Relaxed point defects in InAl3P4 (I-42m)

Each is one defect in a periodic cell, named by the atoms that it adds and removes. Nearby atoms may have rearranged, and its site needn't be the most stable one. Unless it was free, the lattice is the bulk crystal's, which may come from another functional.

Si in place of one P atom (Al18In6P23Si, charge +1), relaxed in r2SCAN:
48
Lattice="2.791 -8.3729 -5.5702 2.791 8.3729 -5.5702 8.3729 -2.791 5.5702" pbc="T T T"
Al 5.585 -2.735 -8.432
Al 5.567 2.9 -8.226
P 4.174 -4.187 -7.199
P 6.881 -1.315 -7.032
P 4.254 1.317 -7.016
Al 5.523 -5.626 -6.021
In 8.395 -2.774 -5.669
In 3.012 -8.141 -5.613
Al 5.564 -0.006 -5.571
Al 11.196 -0.04 -5.465
In 8.394 2.799 -5.521
Al 5.585 5.656 -5.479
P 12.596 -4.114 -4.186
P 4.237 -1.395 -4.196
P 9.799 -1.385 -4.072
P 6.913 1.299 -4.133
P 4.254 4.274 -4.115
P 6.438 -4.733 -3.997
Si 4.635 -6.521 -3.855
Al 2.779 -0.058 -2.896
Al 5.607 2.79 -2.855
Al 8.326 -5.706 -2.777
Al 5.452 -2.858 -2.773
Al 11.178 -2.817 -2.776
Al 8.343 -0.015 -2.773
Al 5.717 -8.377 -2.671
Al 11.158 2.819 -2.735
P 4.158 1.389 -1.624
P 9.646 -4.153 -1.523
P 7.012 -1.538 -1.521
P 9.682 1.467 -1.455
P 7.056 4.088 -1.475
P 9.723 -9.63 -1.44
P 1.518 -1.437 -1.438
P 7.119 -7.086 -1.302
P 4.079 -4.059 -1.298
In 5.58 -0.021 -0.054
In 11.085 -5.639 -0.036
Al 8.347 -2.822 -0.048
In 11.159 0.005 -0.002
Al 8.433 2.845 -0.01
P 9.665 -1.489 1.4
P 7.034 1.505 1.368
P 9.682 -7.041 1.538
P 7.073 -4.1 1.489
P 4.172 -1.436 1.514
Al 8.319 0.009 2.674
Al 5.628 -2.774 2.817

Si in place of one P atom (Al18In6P23Si, charge +3), relaxed in r2SCAN:
48
Lattice="2.791 -8.3729 -5.5702 2.791 8.3729 -5.5702 8.3729 -2.791 5.5702" pbc="T T T"
Si 6.308 0.729 -8.646
Al 5.483 -2.837 -8.498
P 6.782 -1.227 -7.21
P 4.365 1.225 -7.244
P 4.205 -4.244 -7.075
Al 5.849 -5.306 -5.899
In 8.454 -2.838 -5.585
Al 5.562 0.009 -5.555
In 13.886 -2.862 -5.468
P 12.326 -4.392 -4.209
P 9.842 -1.298 -4.18
P 6.913 1.331 -4.177
P 4.262 4.261 -4.171
P 6.866 -4.247 -4.119
P 4.24 -1.292 -4.133
Al 11.089 -2.87 -2.906
Al 5.58 2.778 -2.868
Al 8.426 -5.58 -2.83
Al 5.58 -2.708 -2.804
Al 2.761 0.016 -2.811
Al 8.361 -0.001 -2.848
Al 5.888 -8.397 -2.507
Al 2.758 -5.243 -2.522
P 9.695 1.475 -1.566
P 9.676 -4.094 -1.488
P 7.063 -1.436 -1.497
P 4.145 1.44 -1.511
P 7.029 4.098 -1.544
P 9.758 -9.689 -1.408
P 1.479 -1.403 -1.404
P 7.19 -6.941 -1.328
P 4.214 -3.956 -1.322
Al 8.365 -2.766 -0.056
Al 8.287 2.693 -0.098
Al 8.483 -8.36 0.045
In 11.165 -5.522 -0.035
In 5.59 -0.017 -0.017
In 11.098 0.094 -0.024
In 5.631 -5.523 0.073
Al 2.784 -2.686 0.061
P 9.72 -1.472 1.381
P 7.029 1.425 1.424
P 9.769 -6.993 1.482
P 7.101 -4.042 1.472
P 4.131 -1.406 1.508
Al 8.37 -0.036 2.73
Al 8.402 -5.502 2.805
Al 5.632 -2.765 2.819

Si in place of one P atom (Al18In6P23Si, charge +2, atomic moments summing to 0.5 μB), loosely relaxed in r2SCAN:
48
Lattice="2.791 -8.3729 -5.5702 2.791 8.3729 -5.5702 8.3729 -2.791 5.5702" pbc="T T T"
Al 5.584 -2.729 -8.438
Al 8.509 -0.027 -8.175
Al 5.524 2.907 -8.163
P 4.172 -4.174 -7.209
P 6.872 -1.322 -7.019
P 4.249 1.302 -7.004
Al 5.549 -5.586 -6.041
In 8.436 -2.751 -5.678
In 3.021 -8.121 -5.599
Al 5.565 -0.007 -5.545
Al 11.203 -0.046 -5.451
In 8.4 2.798 -5.498
Al 5.573 5.66 -5.467
P 12.604 -4.101 -4.191
P 4.231 -1.393 -4.188
P 9.808 -1.377 -4.061
P 6.917 1.298 -4.126
P 4.258 4.275 -4.111
P 6.429 -4.744 -3.994
Si 4.657 -6.507 -3.852
Al 2.778 -0.047 -2.897
Al 5.61 2.791 -2.853
Al 8.338 -5.711 -2.784
Al 5.451 -2.85 -2.776
Al 11.175 -2.826 -2.773
Al 8.342 -0.014 -2.766
Al 11.162 2.829 -2.722
P 4.161 1.391 -1.626
P 9.642 -4.158 -1.528
P 7.009 -1.539 -1.524
P 9.694 1.465 -1.463
P 7.065 4.09 -1.485
P 9.73 -9.618 -1.448
P 1.525 -1.429 -1.437
P 7.13 -7.079 -1.297
P 4.09 -4.064 -1.297
Al 8.351 -2.816 -0.053
In 5.591 -0.008 -0.063
In 11.095 -5.623 -0.044
In 11.154 0.015 0.014
Al 8.449 2.855 -0.013
P 9.666 -1.487 1.396
P 7.045 1.513 1.355
P 9.705 -7.04 1.53
P 7.079 -4.09 1.485
P 4.164 -1.41 1.504
Al 8.326 0.018 2.665
Al 5.631 -2.763 2.826

Si in place of one P atom (Al36In12P47Si, charge -1), relaxed in r2SCAN:
96
Lattice="-8.3729 -8.3729 -5.5702 8.3729 -8.3729 -5.5702 5.5819 -5.5819 11.1405" pbc="T T T"
In 0.035 -16.713 -11.101
Si 1.494 -15.252 -9.667
Al -0.01 -13.938 -8.347
P -4.262 -12.48 -7.023
P 1.31 -12.451 -7.007
In 2.78 -13.964 -5.598
Al 5.579 -11.168 -5.56
Al -5.579 -11.147 -5.574
Al 0.003 -11.145 -5.558
In -2.814 -8.367 -5.567
In 2.801 -8.375 -5.566
P 4.269 -18.065 -4.111
P 1.322 -15.434 -4.119
P -1.304 -12.488 -4.109
P 4.249 -12.496 -4.122
P -4.241 -9.869 -4.103
P 6.89 -9.858 -4.122
P 1.32 -9.833 -4.101
P -1.321 -6.9 -4.117
P 4.271 -6.897 -4.116
Al 2.795 -16.747 -2.787
Al 0.015 -13.96 -2.787
Al 5.58 -13.953 -2.788
Al -2.774 -11.171 -2.784
Al 2.798 -11.162 -2.786
Al 8.371 -11.152 -2.787
Al -5.567 -8.383 -2.774
Al 0.002 -8.36 -2.778
Al 5.596 -8.376 -2.788
Al -2.797 -5.578 -2.787
Al 2.798 -5.578 -2.788
P -1.466 -15.271 -1.454
P 4.119 -15.281 -1.454
P 1.479 -12.633 -1.454
P 7.059 -12.64 -1.461
P 4.113 -9.688 -1.454
P 1.475 -7.04 -1.45
P -1.474 -4.101 -1.461
P -4.104 -12.632 -1.45
P -1.462 -9.689 -1.449
P 9.699 -9.713 -1.436
P -4.08 -7.06 -1.437
P 7.037 -7.049 -1.438
Al 2.806 -19.537 -0.005
In 5.587 -16.774 0.002
In 0.007 -16.747 0.001
Al 2.799 -13.959 -0.005
Al 8.367 -13.961 0.001
Al -2.781 -13.946 0.002
In 0.007 -11.163 0.007
In 5.594 -11.163 -0.01
In 11.156 -11.172 0.018
Al -2.776 -8.366 0.014
Al 2.796 -8.365 -0.002
Al 8.375 -8.374 -0.011
In 0.001 -5.558 -0.001
In 5.579 -5.583 0.007
P 4.125 -12.638 1.441
P 4.082 -18.197 1.465
P 1.465 -15.258 1.454
P 7.051 -15.284 1.453
P 9.683 -12.653 1.462
P -1.469 -12.629 1.459
P 1.483 -9.685 1.451
P 7.056 -9.689 1.454
P 4.105 -7.05 1.466
P -1.458 -7.04 1.455
P 1.48 -4.097 1.457
Al 8.377 -16.754 2.785
Al 2.781 -16.73 2.784
Al -0.005 -13.95 2.798
Al 5.585 -13.961 2.783
Al 11.168 -13.955 2.791
Al -2.793 -11.164 2.799
Al 2.811 -11.165 2.77
Al 8.373 -11.166 2.784
Al 0.009 -8.357 2.779
Al 5.587 -8.37 2.785
Al 2.791 -5.571 2.79
P 4.259 -15.416 4.12
P 9.848 -15.431 4.118
P 1.345 -12.469 4.085
P 6.904 -12.49 4.115
P 12.475 -12.493 4.107
P -1.304 -9.824 4.085
P 4.271 -9.841 4.114
P 9.846 -9.848 4.112
P 1.329 -6.896 4.12
Al 0.012 -11.155 5.546
Al 5.583 -11.17 5.567
In 2.808 -8.36 5.583
P 6.902 -9.851 7.017
P 1.337 -9.828 7.013
P 4.282 -6.888 7.028
Al 5.593 -8.37 8.356
P 7.047 -7.06 9.677

Si in place of one P atom (Al36In12P47Si, atomic moments summing to 0.5 μB), relaxed in r2SCAN:
96
Lattice="-8.3729 -8.3729 -5.5702 8.3729 -8.3729 -5.5702 5.5819 -5.5819 11.1405" pbc="T T T"
Si 1.505 -15.239 -9.584
Al -0.034 -13.893 -8.302
P -1.335 -15.408 -6.991
P -4.257 -12.479 -7.019
P 1.315 -12.442 -6.975
Al 0.007 -16.733 -5.565
In 2.799 -13.946 -5.568
Al -5.566 -11.163 -5.557
Al 5.604 -11.144 -5.567
In -2.798 -8.374 -5.55
In 2.796 -8.369 -5.562
Al -0.003 -11.136 -5.536
P 4.265 -18.061 -4.115
P 1.331 -15.422 -4.108
P -1.305 -12.486 -4.096
P 4.282 -12.466 -4.109
P -4.233 -9.873 -4.094
P 1.325 -9.828 -4.092
P 6.941 -9.808 -4.119
P -1.321 -6.898 -4.104
P 4.275 -6.897 -4.113
Al 2.799 -16.743 -2.782
Al 0.014 -13.957 -2.776
Al 5.596 -13.944 -2.78
Al -2.77 -11.178 -2.769
Al 2.804 -11.153 -2.778
Al 8.39 -11.148 -2.777
Al 0.006 -8.361 -2.768
Al 5.601 -8.355 -2.778
Al -2.795 -5.592 -2.772
Al 2.802 -5.577 -2.784
Al -5.527 -8.411 -2.732
P 4.101 -20.842 -1.468
P 1.48 -18.217 -1.457
P -1.468 -15.273 -1.45
P 4.127 -15.273 -1.459
P 1.485 -12.63 -1.454
P 7.07 -12.628 -1.453
P 4.124 -9.68 -1.452
P -1.47 -4.1 -1.459
P -1.463 -9.689 -1.444
P 9.7 -9.708 -1.421
P -4.074 -7.055 -1.413
P 1.48 -7.039 -1.448
Al 2.798 -19.525 0.009
In 5.583 -16.751 0.01
In 0.007 -16.749 -0.003
Al 2.805 -13.955 -0.009
Al 8.372 -13.957 0.008
In 0.006 -11.169 0.003
In 5.598 -11.155 -0.004
In 11.164 -11.177 0.02
Al -2.767 -8.371 0.025
Al 2.799 -8.364 0.001
In 0.007 -5.567 0
In 5.572 -5.574 0.03
P 1.476 -15.264 1.441
P 4.129 -12.638 1.441
P 4.087 -18.185 1.468
P 7.054 -15.277 1.462
P -1.475 -12.641 1.455
P 9.687 -12.645 1.467
P 1.484 -9.693 1.453
P 7.062 -9.686 1.462
P 4.103 -7.056 1.475
P -1.455 -7.038 1.46
P 1.476 -4.101 1.462
Al 8.36 -16.75 2.8
Al 2.78 -16.722 2.792
Al 0.006 -13.962 2.767
Al 5.585 -13.953 2.792
Al 11.161 -13.962 2.788
Al -2.798 -11.16 2.769
Al 2.817 -11.165 2.766
Al 8.376 -11.163 2.791
Al 0.017 -8.355 2.77
Al 5.585 -8.372 2.794
Al 2.79 -5.579 2.796
P -1.298 -15.442 4.1
P 4.263 -15.416 4.126
P 9.848 -15.429 4.12
P 1.35 -12.498 4.076
P 6.905 -12.482 4.122
P -1.329 -9.816 4.072
P 4.264 -9.85 4.123
P 1.321 -6.904 4.128
P 4.264 -4.266 4.125
Al -0.007 -11.171 5.448
In -2.743 -13.916 5.509
Al 5.583 -11.171 5.578
In 2.774 -8.396 5.576
Al 5.578 -5.59 5.571
P 1.27 -9.894 7.032
P 6.908 -9.849 7.021
P 4.255 -6.913 7.028
Al 5.587 -8.379 8.349
